Relaxed structures from a DFT study of an adlayer of CH on Ni/Si-terminated NiSi(111)

They can include metastable forms and reference structures, such as a clean host or a free molecule. Learned potentials proposed many of the starting structures, and made any amorphous part.

A slab (C12H12Ni42Si48), relaxed in rev-vdW-DF2 with the first 51 atoms held:
114
Lattice="12.2077 0 0 -3.6401 9.4845 0 0 0 25" pbc="T T F"
Si 10.925 0.632 6
Si 5.643 3.794 6
Si 0.36 6.955 6
Ni 10.224 2.833 6.214
Ni 4.942 5.995 6.214
Ni -0.341 9.156 6.214
Si 5.426 0.475 6.349
Si 0.144 3.637 6.349
Si 7.069 6.798 6.349
Si 1.746 1.488 6.425
Si 8.671 4.65 6.425
Si 3.389 7.811 6.425
Ni 3.874 2.291 6.56
Ni -1.409 5.453 6.56
Ni 5.516 8.614 6.56
Si 8.455 1.331 6.774
Si 3.172 4.492 6.774
Si -2.11 7.654 6.774
Ni 6.365 2.25 7.511
Ni 1.083 5.412 7.511
Ni 8.008 8.573 7.511
Ni -0.119 1.743 7.78
Ni 6.806 4.905 7.78
Ni 1.523 8.066 7.78
Si 9.998 2.662 8.517
Si 4.716 5.824 8.517
Si -0.567 8.985 8.517
Ni 2.372 1.702 8.731
Ni 9.297 4.863 8.731
Ni 4.015 8.025 8.731
Si 6.102 0.357 8.942
Si 4.499 2.505 8.866
Si 0.82 3.518 8.942
Si -0.783 5.667 8.866
Si 7.745 6.68 8.942
Si 6.142 8.828 8.866
Ni 8.229 1.16 9.077
Ni 2.947 4.321 9.077
Ni -2.336 7.483 9.077
Si 0.603 0.2 9.291
Si 7.528 3.361 9.291
Si 2.246 6.522 9.291
Ni 10.721 1.119 10.028
Ni 5.438 4.28 10.028
Ni 0.156 7.441 10.028
Ni 4.236 0.612 10.296
Ni -1.046 3.773 10.296
Ni 5.879 6.934 10.296
Si 2.147 1.531 11.033
Si 9.072 4.692 11.033
Si 3.789 7.854 11.033
Ni 6.675 0.613 11.262
Ni 1.407 3.769 11.307
Ni 8.324 6.912 11.277
Si 8.831 1.352 11.39
Si -1.7 7.635 11.418
Si 5.139 2.419 11.479
Si 3.577 4.504 11.463
Si -0.132 5.561 11.506
Si 6.814 8.734 11.483
Ni -3.245 9.463 11.593
Ni 7.303 3.209 11.667
Ni 2.023 6.354 11.68
Si -0.301 2.231 11.789
Si 6.603 5.408 11.838
Si 1.338 8.565 11.753
Ni 9.796 3.045 12.449
Ni 4.511 6.261 12.501
Ni -0.839 9.416 12.518
Ni 4.918 8.929 12.643
Ni 3.224 2.537 12.749
Ni -2.045 5.722 12.748
Si 6.533 0.378 13.598
Si 8.313 7.104 13.636
Ni 5.71 2.46 13.681
Si 1.272 3.616 13.688
Ni 0.392 5.736 13.791
Ni 7.493 9.241 13.79
Si 1.016 0.557 13.921
Ni 1.085 8.523 13.927
Ni -0.51 2.153 14.007
Si 7.501 3.766 14.004
Ni 6.542 5.784 14.022
Si 2.328 6.782 14.223
Si 3.496 1.087 14.432
Si 10.332 4.167 14.351
Si 4.3 4.865 14.412
C 8.138 0.183 14.55
C 2.945 3.536 14.513
C -2.31 6.718 14.513
Si 5.109 7.626 14.452
Si 9.401 1.614 14.653
Si -0.961 7.978 14.729
C 5.234 0.886 14.885
C -0.137 4.048 14.907
C 6.928 7.622 14.877
C 5.89 4.049 14.958
C 10.953 0.936 15.32
C 8.868 3.352 15.253
C 3.813 6.519 15.341
C 0.637 7.091 15.251
C 2.132 0.2 15.42
H 9.68 6.244 15.493
H 2.891 3.141 15.55
H 4.192 9.413 15.587
H 5.583 0.824 15.926
H 7.296 7.621 15.914
H 6.015 3.885 16.042
H 0.178 4.059 15.959
H 11.321 0.679 16.318
H 8.588 3.528 16.306
H 0.85 6.947 16.32
H 1.781 0.419 16.439
H 3.61 6.566 16.428

A slab (C13H13Ni42Si48), relaxed in rev-vdW-DF2 with the first 51 atoms held:
116
Lattice="12.2077 0 0 -3.6401 9.4845 0 0 0 25" pbc="T T F"
Si 10.925 0.632 6
Si 5.643 3.794 6
Si 0.36 6.955 6
Ni 10.224 2.833 6.214
Ni 4.942 5.995 6.214
Ni -0.341 9.156 6.214
Si 5.426 0.475 6.349
Si 0.144 3.637 6.349
Si 7.069 6.798 6.349
Si 1.746 1.488 6.425
Si 8.671 4.65 6.425
Si 3.389 7.811 6.425
Ni 3.874 2.291 6.56
Ni -1.409 5.453 6.56
Ni 5.516 8.614 6.56
Si 8.455 1.331 6.774
Si 3.172 4.492 6.774
Si -2.11 7.654 6.774
Ni 6.365 2.25 7.511
Ni 1.083 5.412 7.511
Ni 8.008 8.573 7.511
Ni -0.119 1.743 7.78
Ni 6.806 4.905 7.78
Ni 1.523 8.066 7.78
Si 9.998 2.662 8.517
Si 4.716 5.824 8.517
Si -0.567 8.985 8.517
Ni 2.372 1.702 8.731
Ni 9.297 4.863 8.731
Ni 4.015 8.025 8.731
Si 6.102 0.357 8.942
Si 4.499 2.505 8.866
Si 0.82 3.518 8.942
Si -0.783 5.667 8.866
Si 7.745 6.68 8.942
Si 6.142 8.828 8.866
Ni 8.229 1.16 9.077
Ni 2.947 4.321 9.077
Ni -2.336 7.483 9.077
Si 0.603 0.2 9.291
Si 7.528 3.361 9.291
Si 2.246 6.522 9.291
Ni 10.721 1.119 10.028
Ni 5.438 4.28 10.028
Ni 0.156 7.441 10.028
Ni 4.236 0.612 10.296
Ni -1.046 3.773 10.296
Ni 5.879 6.934 10.296
Si 2.147 1.531 11.033
Si 9.072 4.692 11.033
Si 3.789 7.854 11.033
Ni 6.77 0.555 11.37
Si 5.281 2.328 11.443
Si 3.513 4.493 11.399
Si -0.047 5.559 11.402
Ni 8.334 6.887 11.368
Si -1.705 7.665 11.411
Si 6.828 8.72 11.439
Si 8.918 1.337 11.537
Ni 0.386 0.013 11.626
Ni 7.361 3.176 11.574
Ni 1.318 3.708 11.563
Ni 2.041 6.391 11.671
Si 1.355 8.594 11.708
Si 6.61 5.377 11.849
Si -0.476 2.171 11.858
Ni 4.514 6.145 12.435
Ni 3.325 2.575 12.539
Ni -0.849 9.462 12.522
Ni 9.706 3.184 12.595
Ni -1.853 5.754 12.668
Ni 5.026 8.743 12.741
Ni 5.436 3.759 13.264
Ni 0.522 5.429 13.695
Ni 0.902 8.062 13.747
Ni 7.439 8.487 13.674
Si 6.866 0.359 13.752
Si 8.543 6.476 13.82
Si 0.93 0.277 13.91
Si 7.628 3.379 13.894
Si 2.708 6.646 13.868
Ni -0.605 2.668 14.028
Si 1.808 3.366 14.01
Ni 6.45 5.81 14.082
Si 4.343 1.879 14.306
C -0.606 8.877 14.421
Si -1.319 7.152 14.451
C 3.82 8.112 14.48
C 5.187 0.263 14.595
C 7.819 1.698 14.735
Si 10.163 4.381 14.823
C -3.08 8.059 14.807
Si 9.667 1.42 14.919
C 0.984 1.909 14.871
C 8.277 4.867 14.946
C 2.473 5.005 14.934
Si 4.391 4.881 15.083
Si 5.548 7.729 15.066
C 4.991 3.191 15.338
C -0.797 5.662 15.32
C 6.529 9.219 15.408
H -0.704 9.447 15.358
H 3.447 8.458 15.47
H 5.356 0.101 15.677
C 10.514 2.804 15.722
H 7.419 1.702 15.769
H 2.06 5.155 15.946
C 5.442 6.138 15.904
H 8.938 8.085 15.891
H 0.976 1.843 15.97
H 7.945 4.92 15.996
H 5.806 3.041 16.057
H 7.298 9.223 16.192
H -0.224 5.576 16.255
H 11.094 2.753 16.652
H 6.044 5.834 16.768

A slab (C13H13Ni42Si48), relaxed in rev-vdW-DF2 with the first 51 atoms held:
116
Lattice="12.2077 0 0 -3.6401 9.4845 0 0 0 25" pbc="T T F"
Si 10.925 0.632 6
Si 5.643 3.794 6
Si 0.36 6.955 6
Ni 10.224 2.833 6.214
Ni 4.942 5.995 6.214
Ni -0.341 9.156 6.214
Si 5.426 0.475 6.349
Si 0.144 3.637 6.349
Si 7.069 6.798 6.349
Si 1.746 1.488 6.425
Si 8.671 4.65 6.425
Si 3.389 7.811 6.425
Ni 3.874 2.291 6.56
Ni -1.409 5.453 6.56
Ni 5.516 8.614 6.56
Si 8.455 1.331 6.774
Si 3.172 4.492 6.774
Si -2.11 7.654 6.774
Ni 6.365 2.25 7.511
Ni 1.083 5.412 7.511
Ni 8.008 8.573 7.511
Ni -0.119 1.743 7.78
Ni 6.806 4.905 7.78
Ni 1.523 8.066 7.78
Si 9.998 2.662 8.517
Si 4.716 5.824 8.517
Si -0.567 8.985 8.517
Ni 2.372 1.702 8.731
Ni 9.297 4.863 8.731
Ni 4.015 8.025 8.731
Si 6.102 0.357 8.942
Si 4.499 2.505 8.866
Si 0.82 3.518 8.942
Si -0.783 5.667 8.866
Si 7.745 6.68 8.942
Si 6.142 8.828 8.866
Ni 8.229 1.16 9.077
Ni 2.947 4.321 9.077
Ni -2.336 7.483 9.077
Si 0.603 0.2 9.291
Si 7.528 3.361 9.291
Si 2.246 6.522 9.291
Ni 10.721 1.119 10.028
Ni 5.438 4.28 10.028
Ni 0.156 7.441 10.028
Ni 4.236 0.612 10.296
Ni -1.046 3.773 10.296
Ni 5.879 6.934 10.296
Si 2.147 1.531 11.033
Si 9.072 4.692 11.033
Si 3.789 7.854 11.033
Si 6.837 8.731 11.325
Si 5.167 2.389 11.377
Ni 1.409 3.718 11.373
Si 3.585 4.517 11.444
Si -0.061 5.55 11.4
Ni 8.326 6.864 11.377
Ni 6.664 0.541 11.487
Si 8.859 1.313 11.475
Si -1.691 7.597 11.46
Ni -3.237 9.448 11.533
Ni 7.311 3.156 11.572
Ni 2.04 6.325 11.572
Si -0.341 2.192 11.813
Si 6.531 5.365 11.832
Si 1.215 8.54 11.868
Ni -0.892 9.43 12.523
Ni 9.734 3.064 12.61
Ni -1.909 5.624 12.645
Ni 4.422 6.299 12.62
Ni 3.343 2.615 12.738
Ni 5.031 8.838 12.666
Ni 7.413 8.409 13.446
Ni 5.673 2.422 13.641
Ni 0.358 5.48 13.713
Si 0.719 0.21 13.803
Si 7.683 3.495 13.808
Si 8.518 6.453 13.789
Si 2.319 6.659 13.817
Si 6.532 0.307 13.88
Ni -0.477 2.281 14.023
Si 1.628 3.371 13.993
Ni 6.417 5.579 14.033
Ni 0.884 8.474 14.12
C 4.106 3.226 14.427
Si 9.373 1.481 14.495
Si 4.12 5.04 14.53
Si 3.016 0.793 14.642
C 7.462 1.822 14.725
Si 10.093 4.338 14.713
Si 4.761 7.677 14.682
C 5.964 9.126 14.712
C 4.871 0.975 14.781
C 2.067 5.047 14.848
C 9.119 8 14.755
Si -1.244 7.367 14.871
C 2.898 8.149 14.917
C 1.281 1.709 15.012
C 8.186 4.932 14.956
C -0.925 5.621 15.303
H 3.798 2.886 15.436
C 10.372 2.664 15.484
C 5.169 6.115 15.568
H 6.649 8.96 15.569
C -0.427 8.735 15.701
H 5.191 1.03 15.841
H 7.244 1.904 15.803
H 8.79 8.082 15.806
H 1.863 5.178 15.922
H 7.902 4.969 16.019
H 2.605 8.203 15.979
H 0.98 1.675 16.071
H -0.322 5.407 16.201
H 10.734 2.54 16.516
H 5.478 6.013 16.615
H 0.101 8.713 16.663

A slab (C14H14Ni42Si48), relaxed in rev-vdW-DF2 with the first 51 atoms held:
118
Lattice="12.2077 0 0 -3.6401 9.4845 0 0 0 25" pbc="T T F"
Si 10.925 0.632 6
Si 5.643 3.794 6
Si 0.36 6.955 6
Ni 10.224 2.833 6.214
Ni 4.942 5.995 6.214
Ni -0.341 9.156 6.214
Si 5.426 0.475 6.349
Si 0.144 3.637 6.349
Si 7.069 6.798 6.349
Si 1.746 1.488 6.425
Si 8.671 4.65 6.425
Si 3.389 7.811 6.425
Ni 3.874 2.291 6.56
Ni -1.409 5.453 6.56
Ni 5.516 8.614 6.56
Si 8.455 1.331 6.774
Si 3.172 4.492 6.774
Si -2.11 7.654 6.774
Ni 6.365 2.25 7.511
Ni 1.083 5.412 7.511
Ni 8.008 8.573 7.511
Ni -0.119 1.743 7.78
Ni 6.806 4.905 7.78
Ni 1.523 8.066 7.78
Si 9.998 2.662 8.517
Si 4.716 5.824 8.517
Si -0.567 8.985 8.517
Ni 2.372 1.702 8.731
Ni 9.297 4.863 8.731
Ni 4.015 8.025 8.731
Si 6.102 0.357 8.942
Si 4.499 2.505 8.866
Si 0.82 3.518 8.942
Si -0.783 5.667 8.866
Si 7.745 6.68 8.942
Si 6.142 8.828 8.866
Ni 8.229 1.16 9.077
Ni 2.947 4.321 9.077
Ni -2.336 7.483 9.077
Si 0.603 0.2 9.291
Si 7.528 3.361 9.291
Si 2.246 6.522 9.291
Ni 10.721 1.119 10.028
Ni 5.438 4.28 10.028
Ni 0.156 7.441 10.028
Ni 4.236 0.612 10.296
Ni -1.046 3.773 10.296
Ni 5.879 6.934 10.296
Si 2.147 1.531 11.033
Si 9.072 4.692 11.033
Si 3.789 7.854 11.033
Ni 6.767 0.555 11.356
Si 5.298 2.337 11.43
Si 3.513 4.5 11.418
Ni 8.32 6.884 11.356
Si -1.71 7.65 11.405
Si 6.83 8.723 11.395
Si 8.914 1.327 11.517
Si -0.048 5.56 11.514
Ni 0.388 0.019 11.622
Ni 7.375 3.18 11.575
Ni 1.315 3.696 11.626
Si 1.348 8.578 11.711
Si 6.584 5.379 11.843
Ni 2.039 6.386 11.757
Si -0.456 2.155 11.851
Ni 4.51 6.174 12.432
Ni 3.374 2.558 12.537
Ni -0.816 9.467 12.48
Ni 9.744 3.133 12.568
Ni -1.924 5.772 12.694
Ni 5.034 8.767 12.706
Ni 5.448 3.792 13.259
Ni 7.412 8.568 13.617
Si 6.885 0.369 13.731
Si 8.465 6.523 13.778
Ni 0.807 8.26 13.838
Si 0.9 0.339 13.866
Ni -0.375 3.103 13.895
Si 7.598 3.383 13.882
Ni 0.251 5.761 13.982
Si 2.735 6.56 14.049
Si 2.001 3.361 14.08
Ni 6.414 5.85 14.074
Si 4.404 1.958 14.35
C 3.865 8.113 14.43
C -0.792 8.976 14.401
Si -1.481 7.263 14.494
C 5.236 0.344 14.628
Si 9.706 1.52 14.643
C 7.846 1.709 14.698
C 0.966 1.985 14.82
Si 10.108 4.538 14.812
C 8.978 8.129 14.773
C 8.208 4.885 14.909
C 2.786 4.857 15.03
Si 5.59 7.813 15.036
C 1.249 6.99 15.073
H 2.841 0.105 15.321
Si 4.629 4.86 15.29
C 6.545 9.353 15.297
C 5.211 3.173 15.411
H 3.509 8.483 15.421
C 10.582 2.892 15.472
C -1.041 5.856 15.557
H 5.427 0.196 15.708
H 7.548 1.658 15.761
H 0.818 1.892 15.906
H 8.79 8.16 15.857
H 6.061 2.888 16.037
H 7.891 4.913 15.965
H 2.273 4.985 16
C 5.584 6.261 15.974
H 7.288 9.417 16.103
H 1.158 7.131 16.159
H 11.112 2.791 16.429
H -0.624 5.829 16.57
H 6.301 6.057 16.778
